Relaxed surfaces of Ti6OsRu5P6 (Amm2)

Miller indices refer to the conventional cell with roughly a = 7.3 Å, b = 10.8 Å, c = 6.2 Å. A slab's termination, or an adsorbate's site, needn't be the most stable one. Unless it was free, the lattice is the bulk crystal's, which may come from another functional.

A (231) slab (5 Os, 30 P, 25 Ru and 30 Ti atoms), relaxed in r2SCAN+rVV10 with the first 30 atoms held:
90
Lattice="9.5989 0 0 0.0094 10.7657 0 0 0 25.3547" pbc="T T F"
P 6.98 -0.001 10.901
P 2.18 5.382 10.897
Ru 4.584 5.367 10.897
Ru 9.386 10.747 10.899
P 3.572 1.769 12.085
P 8.37 3.567 12.089
P 8.37 7.158 12.093
P 3.569 8.955 12.097
Ti 1.01 2.236 12.286
Ti 5.798 3.12 12.295
Ti 5.806 7.619 12.279
Ti 1 8.503 12.292
Ru 7.861 1.334 12.686
Os 3.067 4.015 12.683
Ru 3.067 6.721 12.686
Ru 7.872 9.401 12.682
Ti 0.502 5.356 12.876
Ti 5.31 10.739 12.879
P 4.976 5.379 13.269
Ru 7.372 5.362 13.267
Ru 2.579 10.747 13.265
P 0.175 10.762 13.264
P 6.356 1.773 14.461
P 1.555 3.57 14.464
P 1.568 7.15 14.453
P 6.366 8.947 14.456
Ti 3.792 2.233 14.647
Ti 8.585 3.118 14.66
Ti 8.604 7.616 14.653
Ti 3.794 8.5 14.663
P 7.924 1.798 7.363
P 3.136 3.572 7.386
P 3.136 7.169 7.385
P 7.94 8.966 7.39
Ti 5.39 2.448 7.715
Ti 0.563 2.934 7.732
Ti 0.585 7.83 7.719
Ti 5.366 8.319 7.738
P 4.542 0.009 8.119
P 9.355 5.398 8.105
Ru 2.628 1.352 8.225
Os 7.451 4.028 8.228
Ti 4.931 5.363 8.17
Ru 7.437 6.738 8.222
Ru 2.654 9.397 8.234
Ti 0.127 10.759 8.179
Ru 2.043 5.37 8.569
Ru 6.852 10.764 8.573
P 0.871 1.765 9.841
P 5.667 3.589 9.842
P 5.685 7.138 9.838
P 0.876 8.969 9.84
Ti 7.85 2.193 9.964
Ti 3.036 3.166 9.974
Ti 3.062 7.575 9.97
Ti 7.846 8.549 9.976
Ru 5.022 1.322 10.186
Ru 0.215 4.04 10.163
Ru 0.23 6.699 10.186
Os 5.027 9.422 10.176
Ti 7.416 5.362 10.475
Ti 2.619 10.751 10.468
Ru 1.04 1.342 15.155
Ru 5.865 4.007 15.167
Ru 5.847 6.72 15.159
Os 1.058 9.388 15.168
Ti 3.331 5.351 15.273
Ti 8.133 10.731 15.271
P 3.049 0.002 15.449
P 7.843 5.389 15.443
Ru 0.633 5.367 15.688
Ru 5.429 10.736 15.686
Ti 6.299 2.192 17.048
Ti 1.48 3.148 17.043
P 4.17 3.556 17.047
Ti 1.498 7.561 17.035
Ti 6.289 8.528 17.035
P 8.969 1.759 17.076
P 4.179 7.144 17.055
P 8.985 8.944 17.075
Ru 3.414 1.337 17.187
Os 8.223 3.991 17.162
Ru 8.221 6.728 17.182
Ru 3.411 9.375 17.162
Ti 5.866 5.332 17.451
Ti 1.07 10.737 17.452
Ru 2.702 5.346 17.647
Ru 7.503 10.729 17.635
P 0.367 5.346 18.114
P 5.171 10.737 18.102

A (101) slab (5 Os, 30 P, 25 Ru and 30 Ti atoms), relaxed in r2SCAN+rVV10 with the first 30 atoms held:
90
Lattice="9.6035 0 0 0 10.7532 0 0 0 25.3809" pbc="T T F"
Ti 2.097 2.234 10.729
Ti 6.896 3.143 10.726
Ti 6.896 7.611 10.726
Ti 2.097 8.519 10.729
P 9.132 1.801 10.923
P 4.331 3.588 10.923
P 4.331 7.166 10.923
P 9.132 8.952 10.923
Ru 3.325 0 12.106
P 5.736 0 12.089
P 0.94 5.377 12.094
Os 8.125 5.377 12.108
Ti 0.594 0 12.487
Ti 5.403 5.377 12.493
Ru 7.629 1.354 12.692
Ru 2.825 4.024 12.695
Ru 2.825 6.73 12.695
Ru 7.629 9.399 12.692
Ti 4.883 2.234 13.095
Ti 0.084 3.143 13.098
Ti 0.084 7.611 13.098
Ti 4.883 8.519 13.095
P 2.318 1.789 13.292
P 7.119 3.576 13.292
P 7.119 7.177 13.292
P 2.318 8.964 13.292
Os 6.112 0 14.477
P 8.53 0 14.463
Ru 1.312 5.377 14.475
P 3.723 5.377 14.458
P 5.5 5.377 7.248
P 0.736 0 7.255
Ru 8.011 0 7.725
Os 3.176 5.377 7.745
Ti 4.835 0 7.936
Ti 0.031 5.377 7.917
Ru 2.486 1.366 8.198
Ru 7.257 4.011 8.184
Ru 7.257 6.742 8.184
Ru 2.486 9.387 8.198
P 6.526 1.786 8.337
Ti 9.2 2.211 8.343
Ti 4.4 3.166 8.341
P 1.711 3.582 8.277
P 1.711 7.171 8.277
Ti 4.4 7.588 8.341
Ti 9.2 8.542 8.343
P 6.526 8.967 8.337
Os 0.46 0 9.673
Ru 5.272 5.377 9.682
P 2.854 0 9.924
P 7.663 5.377 9.893
Ti 7.38 0 10.114
Ti 2.572 5.377 10.104
Ru 4.844 1.356 10.221
Ru 0.052 4.019 10.217
Ru 0.052 6.734 10.217
Ru 4.844 9.397 10.221
Ti 3.275 0 14.91
Ti 8.075 5.377 14.908
Ru 0.859 1.331 15.197
Ru 5.673 4.043 15.194
Ru 5.673 6.71 15.194
Ru 0.859 9.422 15.197
Ti 7.646 2.202 15.416
Ti 2.841 3.171 15.414
Ti 2.841 7.582 15.414
Ti 7.646 8.551 15.416
P 5.013 1.785 15.545
P 0.215 3.603 15.541
P 0.215 7.15 15.541
P 5.013 8.968 15.545
Ru 8.649 0 16.806
Os 3.822 5.377 16.783
P 1.34 0 17.245
Ti 5.764 0 17.197
Ru 3.241 1.359 17.154
Ru 8.053 4.02 17.158
Ti 0.986 5.377 17.203
Ru 8.053 6.733 17.158
Ru 3.241 9.394 17.154
P 6.142 5.377 17.251
Ti 0.509 2.452 17.651
Ti 5.309 2.939 17.657
Ti 5.309 7.814 17.657
Ti 0.509 8.301 17.651
P 7.551 1.795 17.999
P 2.763 3.579 18.014
P 2.763 7.174 18.014
P 7.551 8.958 17.999

A (111) slab (3 Os, 18 P, 15 Ru and 18 Ti atoms), relaxed in r2SCAN+rVV10 with the first 18 atoms held:
54
Lattice="6.2108 0 0 3.0981 9.0851 0 0 0 26.9899" pbc="T T F"
Ru 1.554 2.7 11.686
P 6.226 6.711 12.41
Ti 4.934 8.98 12.409
Os 3.899 1.901 12.774
P 3.11 4.187 12.76
Ti 5.704 4.171 12.779
Ru 3.899 6.45 12.765
P 6.236 1.638 13.131
Ti 8.026 8.462 13.126
Ru 7.768 5.647 13.856
P 3.118 0.57 14.583
Ti 1.836 2.846 14.58
Ru 0.801 0.315 14.93
Ru 3.897 4.85 14.939
P 3.11 7.128 14.924
Ti 5.704 7.115 14.944
Ti 4.928 2.316 15.288
P 6.225 4.583 15.304
Ru 4.613 6.334 7.773
P 6.242 1.101 8.08
P 6.376 7.763 8.14
Ti 5.107 3.426 8.187
Ru 3.953 0.941 8.648
P 3.04 4.812 8.56
Ti 2.636 7.463 8.564
Os 6.99 5.431 8.686
Ti 1.768 2.696 8.841
Ru 4.637 8.885 9.452
Ti 4.87 6.091 10.184
P 6.232 3.846 10.337
Ru 3.9 3.412 10.475
Ru 6.971 7.917 10.517
Ti 5.706 1.216 10.602
P 3.035 1.152 10.684
Ti 1.875 5.489 10.959
P 3.109 7.795 10.997
Ru 7.76 8.571 16.009
P 3.144 3.478 16.687
Ti 8.126 5.811 16.754
P 6.132 1.079 16.98
Ti 2.6 0.967 17.099
Ru 7.024 3.377 17.193
Os 3.891 7.894 17.222
P 6.235 7.441 17.374
Ti 4.92 5.21 17.56
Ru 4.645 2.458 18.262
Ti 7.999 8.538 18.845
Ru 0.858 1.256 19.011
Ru 6.996 5.88 18.994
Ti 2.567 3.677 19.118
P 3.144 6.325 19.055
P 6.249 3.649 19.466
Ti 5.074 7.928 19.488
P 3.167 1.117 19.626

A (120) slab (6 Os, 36 P, 30 Ru and 36 Ti atoms), relaxed in r2SCAN+rVV10:
108
Lattice="6.218 0 0 0 18.1628 0 0 0 27.6991" pbc="T T F"
Ru 1.627 3.42 7.792
P 3.086 7.251 8.067
P 0 16.312 8.092
Ti 1.155 0.463 8.195
P 6.071 4.851 8.151
Ti 4.252 9.529 8.222
P 3.104 13.782 8.224
Ti 3.608 4.551 8.55
P 3.205 1.877 8.557
Ti 0.566 13.741 8.58
Ru 5.463 2.477 8.684
Ru 5.382 7.125 8.659
P 0.003 11.114 8.657
Ru 2.368 11.552 8.708
Ru 2.294 16.157 8.677
Ti 1.357 8.881 8.858
Ti 4.465 17.912 8.865
Os 4.714 14.969 9.438
Os 1.588 5.976 9.451
Ti 4.438 12.233 10.134
Ti 1.376 3.156 10.167
P 0.003 0.925 10.332
P 3.113 9.992 10.347
Ru 2.341 0.475 10.462
Ru 5.477 4.996 10.522
Ru 5.446 9.557 10.467
Ru 2.334 14.059 10.508
Ti 3.632 7.386 10.608
Ti 0.534 16.484 10.626
P 0.101 7.326 10.699
P 3.192 16.376 10.72
Ti 4.367 2.564 10.955
P 3.135 4.858 10.977
Ti 1.247 11.622 10.961
P 0.01 13.965 11.013
Ru 1.562 8.889 11.714
Ru 4.674 17.953 11.685
P 0.03 3.787 12.395
Ti 1.325 6.008 12.356
P 3.14 12.869 12.384
Ti 4.42 15.104 12.377
P 3.087 1.237 12.744
Ru 5.429 8.06 12.744
Ru 5.469 12.56 12.729
Ti 0.535 1.271 12.775
Ru 2.361 3.509 12.763
P 6.198 10.303 12.782
Ti 3.661 10.353 12.78
Ru 2.322 17.152 12.754
Ti 4.405 5.504 13.118
Ti 1.31 14.599 13.127
P 3.107 7.792 13.154
P 6.214 16.887 13.168
Os 4.701 2.715 13.85
Os 1.599 11.796 13.85
P 6.214 6.706 14.531
P 3.107 15.801 14.545
Ti 1.31 8.993 14.572
Ti 4.405 18.089 14.581
Ru 2.361 1.921 14.937
Ti 0.535 4.159 14.924
Ru 2.322 6.441 14.945
Ti 3.661 13.24 14.919
P 6.198 13.29 14.917
P 3.087 4.193 14.955
Ru 5.469 11.033 14.97
Ru 5.429 15.533 14.955
P 0.03 1.643 15.304
Ti 4.42 8.489 15.322
P 3.14 10.724 15.315
Ti 1.325 17.585 15.344
Ru 4.674 5.64 16.014
Ru 1.562 14.704 15.985
P 3.135 0.572 16.722
Ti 4.367 2.866 16.744
P 0.01 9.628 16.686
Ti 1.247 11.971 16.738
P 3.192 7.217 16.98
P 0.101 16.267 17.001
Ti 0.534 7.109 17.073
Ti 3.632 16.207 17.091
Ru 5.477 0.434 17.177
Ru 2.341 4.955 17.237
Ru 2.334 9.534 17.191
Ru 5.446 14.036 17.232
P 0.003 4.505 17.367
P 3.113 13.601 17.352
Ti 1.376 2.274 17.533
Ti 4.438 11.359 17.565
Os 1.588 17.617 18.248
Os 4.714 8.624 18.261
Ti 4.465 5.681 18.834
Ti 1.357 14.711 18.841
Ru 5.463 2.953 19.015
Ru 2.294 7.436 19.022
Ru 2.368 12.041 18.991
P 0.003 12.479 19.042
Ru 5.382 16.468 19.04
Ti 3.608 0.879 19.149
P 3.205 3.553 19.142
Ti 0.566 9.852 19.119
P 6.071 0.579 19.548
Ti 1.155 4.967 19.504
P 3.104 9.81 19.475
Ti 4.252 14.064 19.477
P 0 7.281 19.607
P 3.086 16.342 19.632
Ru 1.627 2.01 19.907
